Relaxed structures from a DFT study of these cases:
- MoO2Cl2 adsorbed on a full inhibitor layer of acetylacetone (enol) (bound by Hacac → C5H7O2* + ½ H2; 2.4 per nm²) on bare Pt(111)
- the reaction MoO2Cl2 → MoO2Cl* + Cl* at a full inhibitor layer of acetylacetone (enol) (bound by Hacac → C5H7O2* + ½ H2; 2.4 per nm²) on bare Pt(111)
- the reaction [C5H6O2]H* + MoO2Cl2 → [C5H6O2]MoOCl2(OH)* at a full inhibitor layer of acetylacetone (enol) (bound by Hacac → C5H7O2* + ½ H2; 2.4 per nm²) on bare Pt(111)
- MoO2Cl2 adsorbed on a full inhibitor layer of acetylacetone (enol) (bound by Hacac → C5H7O2* + ½ H2; 2.4 per nm²), less one molecule per cell, on bare Pt(111)
- the reaction MoO2Cl2 → MoO2Cl* + Cl* at a full inhibitor layer of acetylacetone (enol) (bound by Hacac → C5H7O2* + ½ H2; 2.4 per nm²), less one molecule per cell, on bare Pt(111)

They can include metastable forms and reference structures, such as a clean host or a free molecule. Learned potentials proposed many of the starting structures, and made any amorphous part.

A slab (C20Cl2H28MoO10Pt100), relaxed in r2SCAN+rVV10 with the first 50 atoms held:
161
Lattice="13.878 0 0 -6.939 12.0187 0 0 0 27.5" pbc="T T F"
Pt 0 1.602 6
Pt 2.776 1.602 6
Pt 5.551 1.602 6
Pt 8.327 1.602 6
Pt 11.102 1.602 6
Pt -1.388 4.006 6
Pt 1.388 4.006 6
Pt 4.163 4.006 6
Pt 6.939 4.006 6
Pt 9.715 4.006 6
Pt -2.776 6.41 6
Pt 0 6.41 6
Pt 2.776 6.41 6
Pt 5.551 6.41 6
Pt 8.327 6.41 6
Pt -4.163 8.814 6
Pt -1.388 8.814 6
Pt 1.388 8.814 6
Pt 4.163 8.814 6
Pt 6.939 8.814 6
Pt -5.551 11.217 6
Pt -2.776 11.217 6
Pt 0 11.217 6
Pt 2.776 11.217 6
Pt 5.551 11.217 6
Pt 1.388 0.801 8.266
Pt 4.163 0.801 8.266
Pt 6.939 0.801 8.266
Pt 9.715 0.801 8.266
Pt 12.49 0.801 8.266
Pt 0 3.205 8.266
Pt 2.776 3.205 8.266
Pt 5.551 3.205 8.266
Pt 8.327 3.205 8.266
Pt 11.102 3.205 8.266
Pt -1.388 5.609 8.266
Pt 1.388 5.609 8.266
Pt 4.163 5.609 8.266
Pt 6.939 5.609 8.266
Pt 9.715 5.609 8.266
Pt -2.776 8.012 8.266
Pt 0 8.012 8.266
Pt 2.776 8.012 8.266
Pt 5.551 8.012 8.266
Pt 8.327 8.012 8.266
Pt -4.163 10.416 8.266
Pt -1.388 10.416 8.266
Pt 1.388 10.416 8.266
Pt 4.163 10.416 8.266
Pt 6.939 10.416 8.266
Pt -1.382 2.423 10.526
Pt 1.404 2.391 10.534
Pt 4.157 2.375 10.512
Pt 6.936 2.427 10.536
Pt 9.717 2.396 10.487
Pt -2.757 4.807 10.55
Pt -0.008 4.786 10.532
Pt 2.776 4.801 10.484
Pt 8.313 4.793 10.528
Pt -4.148 7.192 10.504
Pt -1.391 7.192 10.508
Pt 1.402 7.228 10.51
Pt 4.192 7.19 10.532
Pt 6.933 7.203 10.525
Pt -5.547 9.638 10.525
Pt -2.764 9.607 10.478
Pt 0.04 9.611 10.549
Pt 2.778 9.589 10.538
Pt 5.553 9.613 10.495
Pt -6.929 12.017 10.532
Pt -4.174 12.017 10.549
Pt -1.354 12.003 10.512
Pt 1.379 12.007 10.529
Pt 4.17 12.014 10.473
Pt 5.572 4.804 10.556
Pt 4.147 3.977 12.742
Pt 9.696 3.985 12.741
Pt 0.04 6.407 12.733
Pt 8.348 6.427 12.745
Pt -1.382 8.789 12.727
Pt -2.748 11.179 12.727
Pt 2.824 11.221 12.749
Pt -0.024 1.597 12.771
Pt 5.563 1.583 12.77
Pt 8.346 1.58 12.772
Pt 11.089 1.571 12.777
Pt 1.388 3.999 12.785
Pt 2.774 6.375 12.769
Pt -4.161 8.81 12.758
Pt 4.199 8.819 12.784
Pt 6.952 8.805 12.77
Pt 5.544 11.212 12.782
Pt 2.796 1.596 12.901
Pt -2.772 6.424 12.895
Pt 5.523 6.414 12.924
Pt -5.562 11.197 12.942
Pt -0.004 11.207 12.924
Pt -1.403 3.961 12.959
Pt 6.942 3.984 12.975
Pt 1.435 8.786 12.961
C 2.727 1.582 14.988
C 5.322 6.247 15.007
C -2.76 6.433 14.997
C -0.19 10.957 15.006
H 10.971 3.772 15.105
C -1.864 4.083 15.11
C 6.741 4.161 15.131
C 1.25 8.888 15.117
C -5.594 11.482 15.077
H 0.464 0.096 15.174
H 8.221 1.564 15.216
H 1.831 2.156 15.21
H 4.457 5.601 15.152
H -1.046 10.302 15.151
C 2.594 0.181 15.281
H 5.815 3.598 15.254
C -1.7 5.508 15.276
C 6.56 5.596 15.314
H 10.14 6.041 15.253
H 0.334 8.315 15.254
C 1.067 10.321 15.281
H 11.743 1.431 15.445
H 3.626 2.023 15.411
H 5.213 7.235 15.446
H -2.58 7.435 15.379
H 6.059 9.947 15.406
H 2.133 6.224 15.479
H -0.316 11.928 15.47
O -0.563 5.997 15.716
O 2.061 11.058 15.707
O -3.311 11.557 15.741
C -1.002 3.189 15.848
C 7.904 3.569 15.81
O 7.532 6.317 15.8
C 2.42 8.316 15.813
C -5.707 10.176 15.757
H 2.846 10.417 15.841
H 0.043 5.226 15.881
H -3.641 10.587 15.9
H 8.292 5.658 15.994
C 7.904 2.114 16.118
O 3.418 9.01 16.063
O -4.688 9.542 16.078
O 0.15 3.573 16.214
O 8.871 4.271 16.159
C 6.816 9.698 16.154
C 12.314 1.877 16.267
C 2.33 6.912 16.309
H 6.839 8.629 16.348
H 6.904 1.767 16.378
H 13.087 1.199 16.62
H 3.241 6.626 16.824
H 8.613 1.897 16.915
H 1.484 6.838 16.999
H 11.613 2.069 17.089
O 2.578 3.894 17.134
H 6.549 10.217 17.083
O 1.266 1.496 17.679
Mo 1.392 3.139 18.074
Cl -0.435 4.298 18.933
Cl 2.424 3.047 20.096

A slab (C20Cl2H28MoO10Pt100), relaxed in r2SCAN+rVV10 with the first 50 atoms held:
161
Lattice="13.878 0 0 -6.939 12.0187 0 0 0 27.5" pbc="T T F"
Pt 0 1.602 6
Pt 2.776 1.602 6
Pt 5.551 1.602 6
Pt 8.327 1.602 6
Pt 11.102 1.602 6
Pt -1.388 4.006 6
Pt 1.388 4.006 6
Pt 4.163 4.006 6
Pt 6.939 4.006 6
Pt 9.715 4.006 6
Pt -2.776 6.41 6
Pt 0 6.41 6
Pt 2.776 6.41 6
Pt 5.551 6.41 6
Pt 8.327 6.41 6
Pt -4.163 8.814 6
Pt -1.388 8.814 6
Pt 1.388 8.814 6
Pt 4.163 8.814 6
Pt 6.939 8.814 6
Pt -5.551 11.217 6
Pt -2.776 11.217 6
Pt 0 11.217 6
Pt 2.776 11.217 6
Pt 5.551 11.217 6
Pt 1.388 0.801 8.266
Pt 4.163 0.801 8.266
Pt 6.939 0.801 8.266
Pt 9.715 0.801 8.266
Pt 12.49 0.801 8.266
Pt 0 3.205 8.266
Pt 2.776 3.205 8.266
Pt 5.551 3.205 8.266
Pt 8.327 3.205 8.266
Pt 11.102 3.205 8.266
Pt -1.388 5.609 8.266
Pt 1.388 5.609 8.266
Pt 4.163 5.609 8.266
Pt 6.939 5.609 8.266
Pt 9.715 5.609 8.266
Pt -2.776 8.012 8.266
Pt 0 8.012 8.266
Pt 2.776 8.012 8.266
Pt 5.551 8.012 8.266
Pt 8.327 8.012 8.266
Pt -4.163 10.416 8.266
Pt -1.388 10.416 8.266
Pt 1.388 10.416 8.266
Pt 4.163 10.416 8.266
Pt 6.939 10.416 8.266
Pt -1.38 2.423 10.526
Pt 1.405 2.389 10.536
Pt 4.158 2.373 10.512
Pt 6.937 2.429 10.539
Pt 9.718 2.395 10.487
Pt -0.006 4.785 10.53
Pt 2.777 4.799 10.484
Pt 8.316 4.793 10.526
Pt -4.144 7.191 10.504
Pt -1.388 7.191 10.508
Pt 1.403 7.226 10.511
Pt 4.193 7.186 10.532
Pt 6.936 7.203 10.522
Pt -5.545 9.637 10.524
Pt -2.762 9.605 10.478
Pt 2.78 9.587 10.536
Pt 5.555 9.611 10.495
Pt -6.926 12.016 10.533
Pt -4.172 12.016 10.55
Pt -1.353 12.001 10.513
Pt 1.38 12.006 10.528
Pt 4.172 12.013 10.472
Pt -2.754 4.806 10.552
Pt 5.573 4.804 10.558
Pt 0.042 9.609 10.551
Pt 4.149 3.974 12.744
Pt 9.694 3.981 12.74
Pt 0.041 6.4 12.733
Pt 8.35 6.423 12.741
Pt -1.379 8.785 12.729
Pt -2.746 11.174 12.728
Pt 2.826 11.217 12.746
Pt -0.023 1.593 12.774
Pt 5.565 1.577 12.771
Pt 8.346 1.574 12.771
Pt 11.09 1.566 12.775
Pt 1.388 3.995 12.784
Pt 2.776 6.369 12.769
Pt -4.159 8.806 12.759
Pt 4.2 8.815 12.781
Pt 6.956 8.802 12.767
Pt 5.548 11.208 12.782
Pt 2.798 1.594 12.901
Pt -2.771 6.422 12.896
Pt 5.524 6.413 12.921
Pt -5.557 11.195 12.941
Pt -0.002 11.201 12.924
Pt -1.406 3.954 12.961
Pt 6.941 3.978 12.974
Pt 1.437 8.778 12.961
C 2.737 1.583 14.988
C 5.333 6.267 15.005
C -2.752 6.444 14.998
C -0.17 10.948 15.005
H 10.956 3.784 15.099
C -1.876 4.086 15.108
C 6.737 4.172 15.129
C 1.261 8.873 15.118
C -5.576 11.478 15.074
H 0.483 0.092 15.173
H 1.84 2.154 15.213
H 4.465 5.629 15.16
H -1.028 10.298 15.159
C 2.609 0.181 15.281
H 8.344 1.569 15.291
H 5.806 3.618 15.251
C -1.7 5.51 15.276
C 6.568 5.609 15.31
H 10.145 6.064 15.26
H 0.343 8.304 15.257
C 1.086 10.307 15.279
H 3.636 2.027 15.407
H 5.233 7.259 15.437
H -2.561 7.445 15.375
H 6.083 9.931 15.399
H 11.606 1.487 15.487
H 2.138 6.206 15.484
H -0.287 11.919 15.469
O -0.559 5.987 15.719
O 2.083 11.041 15.7
O -3.294 11.562 15.744
C -1.022 3.181 15.839
C 7.893 3.571 15.809
O 7.547 6.322 15.794
C 2.43 8.298 15.813
C -5.687 10.174 15.758
H 2.866 10.396 15.835
H 0.038 5.208 15.885
H -3.62 10.592 15.903
H 8.301 5.655 15.987
C 7.881 2.118 16.124
O 3.432 8.99 16.059
O -4.668 9.54 16.077
H 6.862 1.749 16.24
O 0.131 3.557 16.214
O 8.869 4.266 16.154
C 6.836 9.699 16.158
C 12.288 1.87 16.252
C 2.335 6.896 16.313
H 6.86 8.635 16.374
H 13.066 1.145 16.479
H 3.245 6.61 16.831
H 8.47 1.927 17.02
H 1.488 6.826 17.002
H 6.56 10.239 17.072
H 11.71 2.044 17.169
O 2.547 3.863 17.169
O 1.218 1.465 17.667
Mo 1.341 3.103 18.08
Cl -0.49 4.268 18.927
Cl 2.337 2.986 20.12

A slab (C20Cl2H28MoO10Pt100), relaxed in r2SCAN+rVV10 with the first 50 atoms held:
161
Lattice="13.878 0 0 -6.939 12.0187 0 0 0 27.5" pbc="T T F"
Pt 0 1.602 6
Pt 2.776 1.602 6
Pt 5.551 1.602 6
Pt 8.327 1.602 6
Pt 11.102 1.602 6
Pt -1.388 4.006 6
Pt 1.388 4.006 6
Pt 4.163 4.006 6
Pt 6.939 4.006 6
Pt 9.715 4.006 6
Pt -2.776 6.41 6
Pt 0 6.41 6
Pt 2.776 6.41 6
Pt 5.551 6.41 6
Pt 8.327 6.41 6
Pt -4.163 8.814 6
Pt -1.388 8.814 6
Pt 1.388 8.814 6
Pt 4.163 8.814 6
Pt 6.939 8.814 6
Pt -5.551 11.217 6
Pt -2.776 11.217 6
Pt 0 11.217 6
Pt 2.776 11.217 6
Pt 5.551 11.217 6
Pt 1.388 0.801 8.266
Pt 4.163 0.801 8.266
Pt 6.939 0.801 8.266
Pt 9.715 0.801 8.266
Pt 12.49 0.801 8.266
Pt 0 3.205 8.266
Pt 2.776 3.205 8.266
Pt 5.551 3.205 8.266
Pt 8.327 3.205 8.266
Pt 11.102 3.205 8.266
Pt -1.388 5.609 8.266
Pt 1.388 5.609 8.266
Pt 4.163 5.609 8.266
Pt 6.939 5.609 8.266
Pt 9.715 5.609 8.266
Pt -2.776 8.012 8.266
Pt 0 8.012 8.266
Pt 2.776 8.012 8.266
Pt 5.551 8.012 8.266
Pt 8.327 8.012 8.266
Pt -4.163 10.416 8.266
Pt -1.388 10.416 8.266
Pt 1.388 10.416 8.266
Pt 4.163 10.416 8.266
Pt 6.939 10.416 8.266
Pt 2.779 0.009 10.529
Pt -1.389 2.418 10.55
Pt 1.417 2.389 10.523
Pt 4.162 2.372 10.521
Pt 9.716 2.391 10.489
Pt -2.742 4.815 10.539
Pt 0.004 4.778 10.527
Pt 2.783 4.803 10.482
Pt 8.3 4.802 10.517
Pt -4.146 7.196 10.497
Pt -1.386 7.199 10.506
Pt 1.408 7.231 10.506
Pt 4.188 7.196 10.541
Pt 6.916 7.219 10.546
Pt -2.773 9.62 10.483
Pt 0.044 9.607 10.546
Pt 5.55 9.606 10.53
Pt 8.313 9.607 10.496
Pt -1.355 11.995 10.532
Pt 1.385 11.998 10.539
Pt 4.174 12.007 10.497
Pt 6.934 12.017 10.51
Pt 6.947 2.407 10.57
Pt 5.569 4.799 10.554
Pt 2.789 9.596 10.569
Pt 11.245 1.656 12.726
Pt 9.71 4.037 12.694
Pt 0.044 6.401 12.727
Pt 8.321 6.45 12.727
Pt -1.401 8.789 12.721
Pt 2.822 11.104 12.743
Pt 0.072 1.589 12.772
Pt 5.495 1.564 12.804
Pt 8.235 1.633 12.761
Pt 1.412 4.002 12.782
Pt 4.139 3.958 12.755
Pt 2.784 6.365 12.772
Pt -4.174 8.836 12.761
Pt 4.203 8.762 12.85
Pt -5.517 11.213 12.781
Pt -2.795 11.194 12.792
Pt 5.591 11.18 12.844
Pt 5.518 6.382 12.942
Pt -2.8 6.454 12.879
Pt 6.951 8.805 12.896
Pt -0.048 11.168 12.927
Pt 2.787 1.59 13.001
Pt -1.345 4.049 12.979
Pt 6.919 3.994 12.978
Pt 1.416 8.745 12.979
Cl 9.802 0.971 14.486
C 5.338 6.061 15.008
C -2.953 6.467 14.971
C -0.264 10.828 14.984
C 2.49 1.643 15.062
C 6.778 4.001 15.133
C -1.707 4.262 15.095
H 4.509 5.365 15.126
C 1.158 8.736 15.112
H -1.147 10.191 15.065
H 1.662 0.951 15.205
H 11.202 3.772 15.188
H 10.007 5.926 15.152
H 0.237 8.156 15.162
Mo 6.602 9.958 15.16
H 12.967 1.575 15.279
H 2.203 2.67 15.293
H 5.856 3.44 15.278
C 6.601 5.435 15.29
C -1.786 5.705 15.295
H 1.949 6.048 15.349
H -2.944 7.481 15.364
C 0.941 10.149 15.391
H 5.205 7.02 15.496
H -0.401 11.779 15.485
O -5.78 10.657 15.577
O 7.587 6.166 15.724
C -0.621 3.592 15.835
O -0.765 6.327 15.808
C 3.61 1.237 15.915
H 7.18 1.447 15.932
C 7.929 3.44 15.874
H 8.351 5.525 15.887
C 2.283 8.118 15.854
H -0.058 5.574 15.992
O 1.826 10.826 16.048
H -3.785 11.176 15.957
O 8.964 4.102 16.054
O 6.386 8.58 16.112
C -0.79 2.169 16.19
O 0.385 4.228 16.204
C 2.242 6.671 16.199
H 2.622 10.182 16.212
Cl 5.012 11.287 16.158
O 3.203 8.818 16.296
C -3.136 11.95 16.337
O 4.373 2.204 16.393
C 7.743 2.137 16.555
H 3.203 6.359 16.596
H 12.157 2.045 16.749
H 0.051 1.801 16.771
H 8.69 1.703 16.864
H 1.495 6.542 16.988
H 4.974 1.714 17.09
H -2.608 9.548 17.308
H 7.138 2.319 17.449
C -2.195 11.671 17.36
O 5.461 0.562 17.861
H -0.987 10.011 17.912
C -2.046 10.277 17.891
H -2.401 10.251 18.924

A slab (C20Cl2H28MoO10Pt100), relaxed in r2SCAN+rVV10 with the first 50 atoms held:
161
Lattice="13.878 0 0 -6.939 12.0187 0 0 0 27.5" pbc="T T F"
Pt 0 1.602 6
Pt 2.776 1.602 6
Pt 5.551 1.602 6
Pt 8.327 1.602 6
Pt 11.102 1.602 6
Pt -1.388 4.006 6
Pt 1.388 4.006 6
Pt 4.163 4.006 6
Pt 6.939 4.006 6
Pt 9.715 4.006 6
Pt -2.776 6.41 6
Pt 0 6.41 6
Pt 2.776 6.41 6
Pt 5.551 6.41 6
Pt 8.327 6.41 6
Pt -4.163 8.814 6
Pt -1.388 8.814 6
Pt 1.388 8.814 6
Pt 4.163 8.814 6
Pt 6.939 8.814 6
Pt -5.551 11.217 6
Pt -2.776 11.217 6
Pt 0 11.217 6
Pt 2.776 11.217 6
Pt 5.551 11.217 6
Pt 1.388 0.801 8.266
Pt 4.163 0.801 8.266
Pt 6.939 0.801 8.266
Pt 9.715 0.801 8.266
Pt 12.49 0.801 8.266
Pt 0 3.205 8.266
Pt 2.776 3.205 8.266
Pt 5.551 3.205 8.266
Pt 8.327 3.205 8.266
Pt 11.102 3.205 8.266
Pt -1.388 5.609 8.266
Pt 1.388 5.609 8.266
Pt 4.163 5.609 8.266
Pt 6.939 5.609 8.266
Pt 9.715 5.609 8.266
Pt -2.776 8.012 8.266
Pt 0 8.012 8.266
Pt 2.776 8.012 8.266
Pt 5.551 8.012 8.266
Pt 8.327 8.012 8.266
Pt -4.163 10.416 8.266
Pt -1.388 10.416 8.266
Pt 1.388 10.416 8.266
Pt 4.163 10.416 8.266
Pt 6.939 10.416 8.266
Pt -0.002 0.009 10.52
Pt -1.385 2.436 10.543
Pt 1.422 2.401 10.521
Pt 4.157 2.378 10.515
Pt 6.929 2.437 10.523
Pt 9.741 2.391 10.518
Pt -0.001 4.796 10.52
Pt 2.79 4.807 10.478
Pt 8.329 4.796 10.516
Pt -4.147 7.206 10.507
Pt -1.398 7.209 10.504
Pt 1.402 7.231 10.504
Pt 4.205 7.185 10.524
Pt 6.934 7.227 10.546
Pt -2.785 9.628 10.488
Pt 0.028 9.616 10.541
Pt 2.784 9.576 10.515
Pt 8.319 9.621 10.533
Pt -1.374 12.01 10.516
Pt 1.36 12.016 10.504
Pt 4.174 12.016 10.473
Pt 2.754 0.01 10.566
Pt -2.747 4.814 10.558
Pt 5.591 4.816 10.555
Pt 5.574 9.626 10.56
Pt 0.037 1.662 12.725
Pt 4.167 3.991 12.743
Pt 0.035 6.427 12.718
Pt 8.352 6.408 12.731
Pt -1.406 8.809 12.728
Pt 2.737 11.191 12.678
Pt 5.551 1.611 12.779
Pt 8.299 1.598 12.751
Pt 11.039 1.608 12.802
Pt 1.408 4.036 12.77
Pt 9.71 4.009 12.761
Pt 2.768 6.386 12.768
Pt -4.154 8.837 12.787
Pt 4.147 8.762 12.785
Pt 5.506 11.13 12.787
Pt -2.771 11.229 12.786
Pt -5.513 11.304 12.843
Pt -2.781 6.427 12.882
Pt 5.51 6.379 12.948
Pt 6.921 8.739 12.925
Pt -0.049 11.222 12.899
Pt 2.829 1.664 13.003
Pt -1.365 4.003 12.988
Pt 6.964 4.002 12.968
Pt 1.391 8.794 12.953
Cl 11.672 0.256 14.782
C 5.317 6.132 15.024
C -2.849 6.365 14.976
C -0.266 11.015 14.972
O -5.805 11.286 14.985
C 2.681 1.892 15.067
C 6.877 4.144 15.126
C 1.193 8.958 15.099
Mo 7.822 9.552 15.074
H -1.128 10.365 15.114
H 7.757 1.598 15.168
C -1.525 4.195 15.154
H 4.496 5.428 15.153
C -1.64 5.648 15.244
H 10.136 5.798 15.203
H 0.28 8.379 15.231
H 1.767 1.346 15.281
H 2.563 2.96 15.25
H 6.004 3.503 15.258
H 11.41 3.681 15.334
C 6.592 5.556 15.343
C 0.988 10.39 15.283
H 2.181 6.311 15.422
H -2.855 7.379 15.365
H -0.39 11.991 15.425
H 5.15 7.103 15.484
O -0.597 6.345 15.607
O -4.616 8.846 15.637
H -0.344 1.515 15.805
C 8.092 3.619 15.779
H 0.16 5.647 15.752
C 2.363 8.406 15.814
O 1.941 11.136 15.754
C 3.77 1.374 15.899
C -0.367 3.638 15.887
O 7.501 6.336 15.854
H 2.744 10.514 15.906
H 9.287 1.874 16.041
C 8.237 2.154 15.976
O 0.666 4.319 16.035
H 8.296 5.723 16.081
O 3.319 9.132 16.114
H -3.846 11.374 16.05
O 8.955 4.387 16.246
O 4.672 2.251 16.302
C 2.333 6.987 16.27
C 3.83 0.073 16.375
C -0.453 2.309 16.547
Cl 6.258 9.314 16.686
H 3.257 6.742 16.786
H 7.745 1.872 16.915
H 5.265 1.708 16.975
H 12.446 2.164 17.005
H 1.492 6.853 16.955
H 0.343 2.222 17.284
H -2.752 9.666 17.332
C -2.12 11.73 17.323
O 5.681 0.545 17.727
H -1.053 9.959 17.815
C -2.078 10.335 17.866
H -2.355 10.354 18.923

A slab (C20H28O8Pt100), relaxed in r2SCAN+rVV10 with the first 50 atoms held:
156
Lattice="13.878 0 0 -6.939 12.0187 0 0 0 25" pbc="T T F"
Pt 0 1.602 6
Pt 2.776 1.602 6
Pt 5.551 1.602 6
Pt 8.327 1.602 6
Pt 11.102 1.602 6
Pt -1.388 4.006 6
Pt 1.388 4.006 6
Pt 4.163 4.006 6
Pt 6.939 4.006 6
Pt 9.715 4.006 6
Pt -2.776 6.41 6
Pt 0 6.41 6
Pt 2.776 6.41 6
Pt 5.551 6.41 6
Pt 8.327 6.41 6
Pt -4.163 8.814 6
Pt -1.388 8.814 6
Pt 1.388 8.814 6
Pt 4.163 8.814 6
Pt 6.939 8.814 6
Pt -5.551 11.217 6
Pt -2.776 11.217 6
Pt 0 11.217 6
Pt 2.776 11.217 6
Pt 5.551 11.217 6
Pt 1.388 0.801 8.266
Pt 4.163 0.801 8.266
Pt 6.939 0.801 8.266
Pt 9.715 0.801 8.266
Pt 12.49 0.801 8.266
Pt 0 3.205 8.266
Pt 2.776 3.205 8.266
Pt 5.551 3.205 8.266
Pt 8.327 3.205 8.266
Pt 11.102 3.205 8.266
Pt -1.388 5.609 8.266
Pt 1.388 5.609 8.266
Pt 4.163 5.609 8.266
Pt 6.939 5.609 8.266
Pt 9.715 5.609 8.266
Pt -2.776 8.012 8.266
Pt 0 8.012 8.266
Pt 2.776 8.012 8.266
Pt 5.551 8.012 8.266
Pt 8.327 8.012 8.266
Pt -4.163 10.416 8.266
Pt -1.388 10.416 8.266
Pt 1.388 10.416 8.266
Pt 4.163 10.416 8.266
Pt 6.939 10.416 8.266
Pt -1.38 2.424 10.528
Pt 1.408 2.39 10.538
Pt 4.157 2.372 10.518
Pt 6.935 2.426 10.535
Pt 9.719 2.395 10.485
Pt -0.005 4.785 10.531
Pt 2.778 4.799 10.484
Pt 8.318 4.791 10.524
Pt -4.145 7.194 10.502
Pt -1.389 7.193 10.507
Pt 1.403 7.226 10.508
Pt 4.194 7.188 10.533
Pt 6.935 7.201 10.52
Pt -5.543 9.639 10.522
Pt -2.763 9.61 10.477
Pt 2.779 9.588 10.536
Pt 5.555 9.615 10.492
Pt -6.924 12.017 10.534
Pt -1.352 12 10.516
Pt 1.378 12.003 10.531
Pt 4.171 12.015 10.474
Pt 2.768 0.003 10.559
Pt -2.753 4.809 10.55
Pt 5.573 4.802 10.558
Pt 0.041 9.609 10.552
Pt 4.15 3.975 12.746
Pt 9.702 3.983 12.738
Pt 0.039 6.403 12.731
Pt 8.351 6.426 12.74
Pt -1.381 8.786 12.727
Pt -2.746 11.18 12.732
Pt -0.022 1.599 12.771
Pt 5.563 1.578 12.775
Pt 8.348 1.574 12.762
Pt 11.093 1.57 12.777
Pt 1.386 4.002 12.783
Pt 2.778 6.371 12.767
Pt -4.157 8.809 12.757
Pt 4.2 8.82 12.78
Pt 6.951 8.804 12.756
Pt 2.825 11.22 12.75
Pt 5.549 11.213 12.784
Pt 2.792 1.607 12.936
Pt -2.773 6.425 12.895
Pt 5.526 6.413 12.923
Pt -5.551 11.202 12.944
Pt -0.004 11.2 12.938
Pt -1.407 3.965 12.966
Pt 6.949 3.98 12.96
Pt 1.439 8.777 12.955
C 2.718 1.634 15.035
C 5.336 6.242 15.008
C -2.765 6.442 14.994
C -0.189 10.889 15.013
H 11.019 3.753 15.138
C -1.827 4.096 15.091
C 6.773 4.173 15.118
H 4.479 5.583 15.132
C 1.262 8.832 15.116
H -1.035 10.215 15.137
C -5.539 11.492 15.097
H 0.499 0.076 15.176
H 5.857 3.591 15.225
H 10.138 6.04 15.247
H 0.349 8.251 15.238
H 6.745 8.824 15.212
C 2.625 0.226 15.307
H 1.816 2.197 15.275
C -1.696 5.526 15.28
C 6.577 5.602 15.322
C 1.073 10.26 15.287
H 12.15 1.343 15.358
H 3.622 2.083 15.44
H -2.597 7.446 15.375
H 2.122 6.168 15.454
H 5.205 7.222 15.459
H -0.334 11.837 15.515
H 7.091 1.632 15.571
H 8.864 1.659 15.565
O -0.572 6.006 15.749
O 2.059 11.001 15.726
C -0.875 3.253 15.825
C 7.948 3.576 15.758
O 7.538 6.321 15.833
C 2.429 8.256 15.809
C -5.618 10.177 15.752
O -3.26 11.628 15.767
H 0.024 5.19 15.92
H 6.11 10.296 15.942
H 2.847 10.366 15.857
H -3.566 10.651 15.925
C 7.968 2.108 16.002
H 8.3 5.662 16.022
C 6.921 9.571 16.001
O 3.424 8.948 16.079
O -4.587 9.584 16.116
C 12.549 1.886 16.224
O 0.232 3.691 16.186
O 8.898 4.279 16.158
C 2.335 6.844 16.29
H -0.516 1.335 16.692
H 3.253 6.556 16.793
H 11.727 1.995 16.94
H 1.496 6.771 16.987
H 6.925 9.039 16.952
H 8.005 1.934 17.082
